Relaxed structures from a DFT study of the asymmetric 56° grain boundary (1 0 2)/(-4 3 -2) in MnP-type NiSi

They can include metastable forms and reference structures, such as a clean host or a free molecule. Learned potentials proposed many of the starting structures, and made any amorphous part.

A form of the boundary (158 Ni and 158 Si atoms), relaxed in r2SCAN:
316
Lattice="10.0638 0 0.0026 -3.4508 11.6838 0.0004 -4.2596 -1.2356 32.1955" pbc="T T T"
Ni 0.777 8.639 0.323
Ni 7.433 8.635 0.338
Ni 4.144 8.639 0.355
Si 4.153 6.42 0.832
Si 0.796 6.44 0.88
Si 7.48 6.424 0.851
Ni 0.758 11.201 0.932
Ni -2.62 11.209 0.953
Ni 4.112 11.222 0.98
Si 2.489 1.214 1.141
Si 5.865 1.215 1.207
Si 9.244 1.234 1.173
Si 0.824 3.296 1.249
Si 4.143 3.28 1.208
Si 7.543 3.274 1.188
Ni -0.883 4.978 1.483
Ni 2.479 4.996 1.521
Ni 5.827 4.97 1.479
Si -0.929 9.767 1.579
Si 2.451 9.763 1.631
Si 5.778 9.77 1.658
Ni -0.942 7.573 2.115
Ni 2.509 7.549 2.177
Ni 5.795 7.553 2.158
Ni 4.136 1.445 2.705
Ni 7.586 1.436 2.743
Ni 0.847 1.456 2.755
Ni 7.552 4.017 3.299
Ni 4.146 4.071 3.314
Si -2.586 10.914 3.299
Si 0.742 10.923 3.256
Ni 0.819 4.047 3.38
Si 4.107 10.95 3.385
Si -0.944 5.744 3.603
Si 5.833 5.718 3.628
Si 2.522 5.73 3.719
Si 0.766 7.766 3.654
Si -2.599 7.817 3.762
Si 4.158 7.769 3.79
Si 5.834 2.552 3.855
Ni -0.904 9.469 3.919
Si -0.812 2.569 4.045
Si 2.501 2.58 3.962
Ni 2.427 9.489 3.963
Ni 5.78 9.489 4
Ni 2.53 0.315 4.582
Ni 5.76 0.316 4.61
Ni -0.705 0.354 4.637
Ni 0.735 5.938 5.12
Ni 7.46 5.995 5.207
Ni 4.274 5.933 5.384
Si 4.27 3.664 5.599
Si 7.566 3.749 5.581
Si 0.881 3.742 5.758
Ni 0.784 8.399 5.783
Ni -2.584 8.477 5.946
Ni 4.051 8.487 5.888
Si 7.6 0.734 5.957
Ni 5.96 2.331 6.084
Si -0.834 10.138 6.052
Si 2.106 10.158 6.137
Ni 2.558 2.257 6.166
Si 5.941 10.194 6.162
Si 0.896 0.64 6.367
Si 4.043 0.606 6.401
Ni -0.864 2.278 6.428
Si 2.372 6.744 6.489
Si -0.872 6.989 6.509
Ni -0.9 4.795 6.736
Si 5.82 7.122 6.757
Ni 6.033 4.803 7.015
Ni 5.99 0.362 7.473
Si 4.077 10.318 7.558
Ni -2.346 10.353 7.715
Si 3.827 4.898 7.796
Ni 4.315 2.49 7.934
Ni 2.468 8.642 7.852
Ni 1.501 4.848 7.996
Ni 0.335 10.27 7.98
Si 6.61 2.787 8.163
Si 2.043 2.594 8.273
Si -0.376 3.528 8.43
Si -1.376 8.346 8.48
Ni 0.492 0.948 8.634
Si -3.012 6.027 8.797
Ni -0.715 6.112 8.817
Ni -3.694 8.309 8.804
Si 1.525 6.899 8.874
Si 4.166 7.561 8.977
Ni -1.726 1.988 9.308
Ni 5.436 4.388 9.409
Si -3.795 10.569 9.495
Si -1.135 11.312 9.519
Si 6.815 0.237 9.553
Ni 4.52 0.365 9.749
Ni 4.134 9.694 9.698
Si 1.786 9.829 9.774
Ni 3.22 5.704 9.928
Ni 0.174 8.138 10.179
Si 4.542 2.532 10.329
Si 1.562 4.063 10.28
Ni 2.321 1.758 10.366
Si 7.072 3.25 10.623
Ni -0.728 4.063 10.631
Ni -2.069 9.398 10.594
Si 0.056 1.849 10.719
Ni -1.544 0.095 11.022
Si -3.678 7.658 11.005
Ni -2.912 5.434 11.128
Si -0.678 6.25 11.151
Si 4.88 5.501 11.427
Si 1.886 6.907 11.382
Ni 4.112 7.727 11.395
Ni 6.203 1.341 11.578
Ni 3.241 3.773 11.79
Si 4.601 -0.377 11.886
Ni 1.871 9.079 11.995
Si 4.139 9.898 12.009
Ni 2.305 -0.282 12.05
Si -3.351 10.541 12.126
Si -0.429 9.195 12.173
Ni 0.948 5.034 12.36
Ni -2.015 7.445 12.558
Ni 0.11 1.03 12.836
Si 2.347 1.878 12.755
Si -0.647 3.279 12.769
Si 4.877 2.571 12.982
Ni 7.124 3.382 12.98
Si -2.176 1.142 13.062
Ni -4.277 8.688 13.142
Ni 2.811 11.111 13.423
Si -2.905 5.57 13.541
Si 4.167 6.957 13.528
Ni 4.934 4.737 13.609
Si 2.644 4.82 13.845
Si -0.379 6.248 13.781
Ni 1.876 7.053 13.766
Ni 3.992 0.684 13.949
Ni 1.046 3.094 14.23
Si -1.077 10.659 14.267
Ni -0.324 8.427 14.373
Si 1.911 9.231 14.383
Si -2.6 8.494 14.632
Si 4.465 9.897 14.594
Ni -3.355 10.718 14.556
Ni -1.265 4.36 14.772
Ni 5.852 6.77 15.013
Si -2.871 2.621 15.145
Ni -2.113 0.387 15.223
Si 0.134 1.206 15.2
Si 2.683 1.876 15.414
Ni 4.912 2.716 15.383
Si 5.663 0.487 15.468
Ni 3.55 8.022 15.563
Ni 0.589 10.453 15.814
Si 1.945 6.289 15.931
Ni 2.703 4.054 16.029
Si 4.944 4.888 15.992
Si -2.582 5.563 16.205
Ni -0.341 6.398 16.167
Si 0.417 4.162 16.266
Ni 1.773 -0.001 16.383
Ni -1.189 2.43 16.634
Si -3.301 9.965 16.729
Ni -2.55 7.736 16.814
Si -0.321 8.576 16.782
Si 2.228 9.246 16.997
Ni 4.475 10.065 16.974
Si 5.232 7.831 17.051
Ni -3.491 3.682 17.184
Ni 3.626 6.092 17.425
Ni 5.717 -0.266 17.641
Si -2.103 0.555 17.603
Si 4.961 1.958 17.565
Si 0.451 1.221 17.814
Ni 2.685 2.025 17.824
Si 3.438 -0.207 17.929
Ni 1.316 7.358 17.966
Ni -1.631 9.768 18.248
Ni 0.485 3.399 18.43
Si 2.741 4.203 18.415
Si -0.282 5.632 18.352
Ni -2.572 5.715 18.588
Si -1.805 3.495 18.668
Si 5.267 4.882 18.656
Ni -0.449 -0.659 18.774
Ni 6.638 1.763 19.055
Si 4.538 9.31 19.135
Ni -4.763 7.07 19.217
Si -2.515 7.881 19.215
Si 3.009 7.173 19.428
Si 0.015 8.574 19.442
Ni 2.252 9.421 19.361
Ni 4.377 3.007 19.639
Ni 1.413 5.418 19.837
Si 2.79 1.256 20.024
Si 5.713 -0.09 20.07
Ni 0.057 10.733 20.146
Si -1.777 0.554 20.187
Ni 0.49 1.373 20.202
Si -2.239 10.829 20.311
Ni -0.88 6.679 20.407
Ni -3.841 9.111 20.619
Ni -1.751 2.725 20.802
Si 0.476 3.545 20.815
Si -2.519 4.951 20.77
Si 3.04 4.202 21.046
Ni 5.274 5.018 21.069
Si 6.039 2.794 21.192
Ni 3.906 10.357 21.175
Si 2.306 8.602 21.478
Ni 4.431 1.054 21.603
Ni 3.09 6.389 21.566
Si -4.711 7.202 21.574
Ni 0.041 8.694 21.831
Si 0.8 6.389 21.916
Si -2.18 7.92 21.868
Ni 2.188 2.314 22.018
Ni -0.858 4.748 22.268
Si 0.576 0.622 22.423
Ni -2.158 10.087 22.448
Ni -1.772 0.758 22.499
Si -4.454 10.215 22.643
Si 3.497 -0.86 22.678
Si 6.157 -0.117 22.702
Ni -3.074 6.064 22.788
Ni 4.088 8.464 22.888
Si -1.805 2.891 23.22
Si 0.837 3.553 23.322
Ni 6.056 2.143 23.393
Ni 3.076 4.34 23.38
Si 5.374 4.425 23.4
Ni 1.869 9.504 23.562
Si 3.738 2.105 23.716
Si 2.737 6.924 23.767
Si 0.319 7.858 23.924
Si -4.249 7.665 24.034
Ni 2.027 0.182 24.217
Ni 0.861 5.604 24.201
Ni -0.106 1.81 24.345
Ni -1.954 7.961 24.263
Si -1.466 5.554 24.401
Ni 4.707 0.099 24.482
Si -1.716 0.134 24.638
Ni -3.628 10.089 24.723
Ni -3.671 5.649 25.181
Si -3.459 3.329 25.44
Ni 3.262 5.657 25.461
Si 3.234 3.463 25.687
Si -0.01 3.708 25.708
Ni 3.225 8.174 25.768
Si -1.682 9.846 25.796
Si 1.465 9.812 25.83
Si -3.579 0.258 26.034
Ni -0.196 8.194 26.03
Si 0.256 0.294 26.06
Si 3.196 0.314 26.145
Ni -3.598 8.121 26.113
Si -5.238 9.717 26.24
Ni -1.689 1.965 26.308
Ni 4.945 1.975 26.251
Ni 1.578 2.053 26.414
Si 1.48 6.71 26.438
Si -5.204 6.703 26.616
Si -1.909 6.787 26.598
Ni -1.912 4.519 26.813
Ni -5.098 4.457 26.99
Ni 1.627 4.514 27.077
Ni -3.399 10.136 27.586
Ni -0.168 10.137 27.615
Ni 3.066 10.098 27.56
Ni -3.418 0.963 28.196
Ni -0.065 0.963 28.234
Si -0.139 7.872 28.234
Si 3.174 7.883 28.152
Ni 3.266 0.982 28.277
Si -3.473 7.9 28.342
Si 4.96 2.634 28.435
Si -1.796 2.683 28.407
Si 1.596 2.685 28.543
Si -0.16 4.722 28.478
Si -3.471 4.734 28.569
Si 3.306 4.708 28.594
Si -1.745 -0.498 28.812
Ni 1.542 6.405 28.816
Si 1.619 -0.471 28.94
Si 4.947 -0.462 28.898
Ni -5.191 6.435 28.898
Ni -1.784 6.381 28.882
Ni 1.515 8.996 29.442
Ni -5.225 9.015 29.454
Ni -1.774 9.007 29.492
Ni -3.433 2.899 30.039
Ni -0.147 2.902 30.02
Ni 3.304 2.879 30.082
Si -3.416 0.682 30.539
Si -0.089 0.689 30.566
Si 3.291 0.685 30.618
Ni -3.465 5.482 30.717
Ni -0.118 5.456 30.676
Ni 3.245 5.474 30.714
Si 1.538 7.156 30.948
Si -5.181 7.178 31.009
Si -1.781 7.172 30.989
Si -6.882 9.218 31.024
Si -3.503 9.237 30.989
Si -0.128 9.238 31.056
Ni -1.75 -0.77 31.217
Ni 4.982 -0.757 31.244
Ni 1.603 -0.75 31.265
Si -5.119 4.028 31.346
Si 1.566 4.012 31.316
Si -1.792 4.032 31.365
Ni -1.783 1.813 31.842
Ni -5.071 1.817 31.859
Ni 1.585 1.812 31.873

A form of the boundary (154 Ni and 154 Si atoms), relaxed in r2SCAN:
308
Lattice="10.0638 0 -0.0066 -3.4508 11.6838 0.0019 -3.5112 0.331 31.3968" pbc="T T T"
Si 2.488 1.021 0.016
Si 5.873 1.028 0.007
Si 9.224 1.031 0.048
Ni 0.819 2.718 0.266
Ni 4.163 2.708 0.256
Ni 7.524 2.729 0.271
Si 0.785 7.525 0.382
Si 4.123 7.521 0.41
Si 7.48 7.512 0.377
Ni 0.821 5.309 0.874
Ni 4.132 5.299 0.894
Ni 7.498 5.298 0.902
Ni -0.961 10.893 1.532
Ni 2.436 10.891 1.542
Ni 5.801 10.894 1.563
Ni 5.864 1.777 2.136
Si -0.921 8.686 2.076
Si 2.456 8.699 2.106
Si 5.809 8.683 2.081
Ni 2.49 1.775 2.156
Ni 9.22 1.783 2.182
Si 0.83 3.484 2.384
Si 4.145 3.468 2.378
Si 7.532 3.464 2.414
Si -0.866 5.53 2.415
Si 5.808 5.534 2.439
Si 2.473 5.552 2.468
Ni 0.78 7.234 2.707
Ni 7.488 7.227 2.714
Ni 4.134 7.253 2.748
Si 4.18 0.338 2.788
Si 7.556 0.331 2.836
Si 0.827 0.341 2.862
Ni 0.718 9.829 3.338
Ni -2.608 9.817 3.374
Ni 4.161 9.806 3.408
Ni 5.809 3.696 3.925
Ni -0.82 3.689 3.958
Ni 2.489 3.712 3.967
Si 2.519 1.489 4.505
Si 5.851 1.495 4.468
Ni -0.852 6.277 4.523
Ni 5.801 6.33 4.537
Si -0.849 1.517 4.587
Ni 2.471 6.311 4.599
Si 0.715 8.001 4.83
Si -2.576 7.982 4.854
Si 4.177 7.988 4.947
Si 2.42 10.027 4.878
Si 5.816 10.028 5.01
Si -0.939 10.077 4.977
Si 7.496 4.814 5.072
Ni 0.75 11.733 5.131
Ni 0.826 0.063 5.209
Ni 7.534 0.066 5.171
Si 4.154 4.835 5.167
Si 0.842 4.831 5.265
Ni 0.936 2.614 5.838
Ni 4.184 2.574 5.792
Ni 7.427 2.576 5.82
Ni 2.394 8.199 6.357
Ni -0.948 8.257 6.424
Ni 5.928 8.194 6.612
Si 5.922 5.921 6.82
Si -0.842 6.007 6.801
Si 2.532 5.999 6.974
Ni 2.43 10.67 6.998
Ni 5.717 10.752 7.107
Si -0.807 2.995 7.185
Ni -0.932 10.742 7.16
Si 4.268 0.719 7.265
Si 7.213 0.741 7.343
Ni 7.616 4.591 7.299
Si 0.98 0.777 7.369
Ni 4.205 4.51 7.374
Si 2.542 2.895 7.564
Si 5.698 2.867 7.607
Ni 0.797 4.536 7.646
Si 4.034 9.034 7.702
Si 0.776 9.255 7.73
Ni 0.745 7.06 7.957
Si -2.585 9.389 7.979
Ni -2.366 7.072 8.234
Ni 7.633 2.624 8.693
Si -0.879 0.907 8.773
Ni 2.751 0.943 8.924
Si 5.484 7.168 9.003
Ni 5.968 4.763 9.137
Ni 4.121 10.925 9.063
Ni 5.43 0.843 9.2
Ni 3.15 7.135 9.189
Si -1.802 5.055 9.378
Si 3.703 4.884 9.479
Si 1.284 5.79 9.641
Si 0.275 10.626 9.69
Ni 2.152 3.231 9.834
Si -1.358 8.302 10.023
Ni 0.937 8.394 10.028
Ni -2.04 10.588 10.026
Si 3.176 9.182 10.082
Si 5.82 9.848 10.188
Ni -0.076 4.264 10.533
Ni -2.977 6.666 10.622
Si 1.314 1.167 10.713
Si 3.967 1.903 10.731
Si -1.593 2.516 10.773
Ni -0.82 0.294 10.915
Si 6.894 0.428 10.986
Ni 6.169 2.642 10.953
Ni 4.875 7.985 11.127
Ni 1.827 10.425 11.382
Si 6.197 4.805 11.534
Si 3.213 6.346 11.48
Ni 3.973 4.037 11.569
Si -1.341 5.534 11.838
Ni 0.925 6.342 11.837
Ni -0.417 11.677 11.814
Si 1.712 4.12 11.93
Ni 0.114 2.37 12.243
Si -2.02 9.939 12.228
Ni -1.26 7.715 12.35
Si 0.971 8.537 12.361
Si -3.533 7.782 12.635
Si 3.543 9.194 12.581
Ni -4.29 10.01 12.609
Ni -2.202 3.623 12.792
Ni 4.895 6.056 12.984
Si 6.255 1.902 13.093
Si -0.808 0.489 13.23
Ni 3.532 11.361 13.201
Ni 3.957 1.996 13.263
Si 1.758 1.129 13.362
Si 1.23 11.474 13.387
Ni 2.601 7.32 13.549
Ni -0.361 9.727 13.783
Si 4.002 4.155 13.952
Si 1.005 5.563 13.975
Ni 1.761 3.304 14.054
Si 6.526 4.854 14.181
Ni -1.287 5.667 14.197
Si -0.521 3.431 14.279
Ni -2.613 10.961 14.381
Ni 7.924 1.709 14.626
Si -4.236 9.233 14.742
Ni -3.482 7.016 14.817
Si -1.262 7.858 14.77
Si 4.295 7.11 15.027
Si 1.277 8.535 14.981
Ni 3.532 9.344 14.961
Ni 5.643 2.966 15.145
Ni 2.706 5.372 15.42
Si 4.023 1.256 15.488
Ni 1.329 10.717 15.588
Si 3.57 11.516 15.583
Si -0.489 0.497 15.811
Ni 1.752 1.297 15.807
Si -0.942 10.757 15.907
Ni 0.375 6.641 15.974
Ni -2.562 9.048 16.249
Ni -0.451 2.67 16.433
Si 1.804 3.479 16.413
Si -1.213 4.904 16.368
Si 4.343 4.155 16.624
Ni 6.563 4.998 16.577
Si 7.317 2.78 16.652
Ni -4.842 10.304 16.768
Ni 5.694 1.053 17.013
Si 3.602 8.583 17.116
Ni 4.368 6.346 17.198
Si -3.445 7.16 17.214
Ni 1.32 8.71 17.341
Si 2.076 6.451 17.42
Si -0.92 7.858 17.443
Ni 3.443 2.287 17.611
Ni 0.48 4.694 17.845
Si 1.851 0.54 18.007
Si 1.324 10.885 18.033
Ni -0.876 10.018 18.132
Ni -0.451 0.653 18.193
Si 3.889 11.525 18.165
Si -3.174 10.112 18.302
Ni -1.814 5.958 18.41
Ni 5.283 8.391 18.603
Ni 7.372 2.004 18.785
Si -0.461 2.819 18.813
Si 6.614 4.232 18.759
Si 2.11 3.476 19.033
Ni 4.341 4.298 19.044
Si 5.101 2.074 19.167
Ni 2.968 9.643 19.151
Si 1.369 7.894 19.465
Ni 3.498 0.337 19.58
Ni 2.156 5.672 19.557
Si 4.422 6.48 19.556
Ni -0.892 7.977 19.826
Si -0.132 5.668 19.915
Si -3.116 7.208 19.86
Ni 1.255 1.588 20.013
Ni -1.794 4.028 20.267
Ni -3.088 9.371 20.442
Si -3.813 11.585 20.409
Ni 3.901 11.72 20.479
Si 4.674 9.498 20.622
Si -0.885 10.11 20.664
Si 1.767 10.847 20.681
Ni 6.058 5.347 20.772
Ni 3.157 7.75 20.862
Si -2.738 2.165 21.206
Si -0.094 2.832 21.312
Ni 5.121 1.426 21.369
Ni 2.144 3.62 21.366
Si 4.439 3.712 21.372
Ni 0.929 8.783 21.561
Si 2.806 1.388 21.704
Si 1.797 6.224 21.753
Si -0.622 7.13 21.916
Si 4.883 6.959 22.016
Ni -0.069 4.878 22.205
Ni -2.349 11.17 22.194
Ni -1.04 1.089 22.331
Ni -2.886 7.251 22.258
Si -2.403 4.846 22.392
Ni 0.33 11.071 22.471
Si 3.96 11.107 22.621
Ni -4.552 9.39 22.702
Ni 5.447 4.942 23.16
Si 5.666 2.624 23.415
Ni 2.336 4.953 23.438
Si 2.305 2.759 23.665
Si -0.953 2.98 23.692
Ni 2.284 7.477 23.749
Si -2.616 9.147 23.787
Si 0.539 9.119 23.83
Ni -1.124 7.504 24.021
Si 2.102 11.237 24.026
Ni -4.535 7.423 24.096
Si -4.132 11.273 24.052
Si -1.187 11.295 24.129
Ni 4.013 1.272 24.235
Si 3.889 9.019 24.209
Ni -2.636 1.262 24.288
Ni 0.651 1.344 24.396
Si 0.549 6.015 24.42
Si 3.923 6.006 24.593
Si -2.84 6.092 24.575
Ni -2.847 3.819 24.783
Ni 0.687 3.815 25.037
Ni 4.029 3.757 24.971
Ni -4.346 9.438 25.575
Ni -1.102 9.44 25.603
Ni 2.145 9.4 25.556
Si 2.239 7.183 26.129
Si -1.072 7.179 26.228
Ni -4.453 11.948 26.224
Ni 2.255 11.951 26.185
Ni 2.332 0.28 26.263
Si -4.415 7.2 26.323
Si 4.021 1.937 26.417
Si -2.735 1.986 26.385
Si -1.096 4.026 26.448
Si 0.661 1.987 26.516
Si 5.657 4.031 26.541
Si 2.366 4.012 26.565
Ni 0.61 5.703 26.796
Si 3.93 10.497 26.808
Ni -2.719 5.683 26.857
Ni 3.933 5.737 26.872
Si -2.77 10.519 26.926
Si 0.563 10.525 26.89
Ni 0.592 8.302 27.427
Ni 3.901 8.324 27.436
Ni -2.727 8.318 27.469
Ni -1.08 2.207 27.986
Ni 5.689 2.197 28.021
Ni 2.363 2.184 28.057
Si 2.254 11.673 28.533
Ni -1.053 4.76 28.646
Si -4.475 11.682 28.558
Si -1.099 11.676 28.606
Ni -4.406 4.786 28.68
Ni 2.302 4.78 28.687
Si 0.609 6.462 28.926
Si -2.727 6.48 28.956
Si 3.948 6.484 28.979
Si -1.064 8.546 29.017
Si 2.251 8.53 29.01
Si -4.45 8.55 28.98
Ni -6.139 10.231 29.213
Ni 0.591 10.239 29.238
Si -2.728 3.331 29.313
Si 0.625 3.315 29.288
Si 4.002 3.328 29.318
Ni -2.782 10.236 29.258
Ni -2.719 1.12 29.831
Ni 0.645 1.123 29.852
Ni 4.043 1.121 29.863
Ni -4.417 6.715 30.493
Ni -1.051 6.715 30.501
Ni 2.26 6.705 30.521
Si -4.399 4.502 31.017
Si -1.042 4.492 30.985
Si 2.297 4.489 31.012
Ni -4.443 9.285 31.124
Ni -1.081 9.306 31.139
Ni 2.262 9.296 31.128
Si -6.142 10.983 31.347
Si -2.792 10.986 31.388
Si 0.594 10.993 31.379
